Relaxed structures from a DFT study of these cases:
- bulk polar (Pca21) Hf0.5Zr0.5O2; ordered alloy, stress-free
- bulk rock-salt VN; stress-free
- a shorted capacitor of polar (Pca21) Hf0.5Zr0.5O2 (111) between N-ended VN(111) electrodes; 6 cation planes thick, ordered alloy, rock-salt VN strained to fit the film, abrupt single-domain model

They can include metastable forms, forms that only their symmetry keeps from distorting, and reference structures, such as a clean host or a free molecule. Many lattices were held, and may come from another functional. Learned potentials proposed many of the starting structures, and made any amorphous part.

A periodic stack of film and electrode (12 Hf, 35 N, 48 O, 28 V and 12 Zr atoms), relaxed in r2SCAN+rVV10 with its third lattice vector free:
135
Lattice="-3.4862 6.227 0 -7.2698 0 0 -1.893 0.2801 31.0397" pbc="T T T"
Hf -9.026 3.287 0.15
O -3.429 1.963 0.463
O -8.989 5.368 0.842
O -6.995 3.018 0.954
O -0.593 0.382 1.599
O -4.625 3.675 1.936
O -6.83 6.211 2.039
O -9.165 3.232 2.267
O -5.473 1.151 2.745
Hf -3.533 1.993 2.707
Zr -7.26 2.104 2.797
Zr -8.665 5.267 2.935
Hf -5.162 5.347 3.001
O -6.929 4.111 3.468
O -1.725 1.19 3.729
O -3.231 5.11 3.822
O -4.071 2.5 4.601
O -8.086 5.824 4.917
O -6.821 2.115 5.024
O -5.348 5.325 5.143
O -8.956 3.284 5.637
Hf -7.004 4.133 5.664
Zr -3.493 4.213 5.759
Zr -1.396 1.16 5.852
Hf -5.154 1.242 5.962
O -10.432 6.223 6.399
O -5.211 3.335 6.702
O -3.205 0.992 6.783
O -7.567 4.622 7.559
O -8.074 1.728 7.854
O -3.031 4.231 7.959
O -5.345 1.215 8.096
O -5.167 5.407 8.575
Hf -10.497 6.257 8.617
Zr -3.495 0.091 8.717
Zr -4.88 3.284 8.797
Hf -8.637 3.366 8.909
O -3.157 2.112 9.341
O -6.687 3.129 9.739
O -8.708 5.449 9.667
O -7.57 0.513 10.522
O -4.283 3.86 10.774
O -6.506 6.32 10.894
O -8.82 3.33 11.046
O -5.172 1.295 11.496
Hf -3.225 2.129 11.511
Zr -6.97 2.237 11.653
Zr -8.359 5.398 11.781
Hf -4.841 5.457 11.881
O -6.631 4.24 12.359
O -1.469 1.352 12.6
O -10.159 5.208 12.734
O -3.862 2.721 13.343
O -7.685 6.093 13.693
O -6.541 2.211 13.839
O -5.007 5.495 14.03
Zr -8.306 1.334 14.625
O -8.582 3.528 14.619
Zr -3.268 4.199 14.642
Hf -6.682 4.36 14.625
Hf -4.867 1.411 14.782
O -10.062 6.357 15.286
O -2.899 1.642 15.432
O -5.008 3.407 15.505
N -7.145 5.376 16.517
V -2.67 0.593 16.993
V -10.465 6.135 17.136
N -8.046 2.76 17.728
N -10.179 4.486 17.659
N -5.922 0.982 18.002
N -3.417 1.788 18.056
V -7.364 4.255 18.119
N -4.763 6.375 18.076
N -5.641 3.686 18.228
V -9.675 3.187 18.933
V -4.906 2.052 19.108
V -4.503 4.772 19.093
V -7.464 1.324 19.302
N -8.353 4.376 19.92
N -9.043 1.672 20.294
N -3.79 3.374 20.333
N -10.528 6.049 20.323
N -6.415 2.507 20.389
N -5.817 5.209 20.422
N -4.422 0.786 20.484
V -9.815 4.609 21.307
V -7.992 2.983 21.416
V -7.422 5.374 21.352
V -3.189 1.81 21.527
V -5.373 3.632 21.493
V -8.575 0.222 21.562
V -6.017 0.975 21.591
N -9.533 3.114 22.7
N -4.272 4.847 22.654
N -2.919 0.388 22.797
N -7.526 1.389 22.793
N -4.843 2.187 22.791
N -6.913 3.988 22.774
N -8.977 5.721 22.79
V -9.074 1.65 24.025
V -6.394 2.481 24.025
V -3.752 3.471 23.999
V -5.78 5.205 23.992
V -10.683 5.975 23.977
V -4.492 0.704 24.088
V -8.623 4.203 24.07
N -6.022 0.963 25.212
N -3.336 1.889 25.172
N -7.947 2.841 25.225
N -5.384 3.751 25.185
N -7.414 5.441 25.213
N -10.037 4.6 25.271
N -12.117 6.404 25.311
V -4.879 2.248 26.282
V -7.359 1.482 26.482
V -11.445 4.974 26.58
V -8.867 5.859 26.573
V -2.696 0.718 26.746
V -6.923 4.137 26.719
N -4.352 0.766 27.507
N -6.402 2.593 27.518
N -5.823 5.286 27.529
N -10.497 6.089 27.527
N -3.837 3.393 27.552
N -8.451 4.317 27.616
N -8.923 1.733 27.689
V -9.703 3.226 28.489
O -9.75 4.602 29.834
O -2.97 2.029 29.996
O -7.485 1.506 30.332
O -5.284 4.536 30.345
Hf -1.983 0.337 30.741
O -7.444 5.651 30.71
Zr -9.299 6.471 30.89
Zr -7.039 3.522 30.999
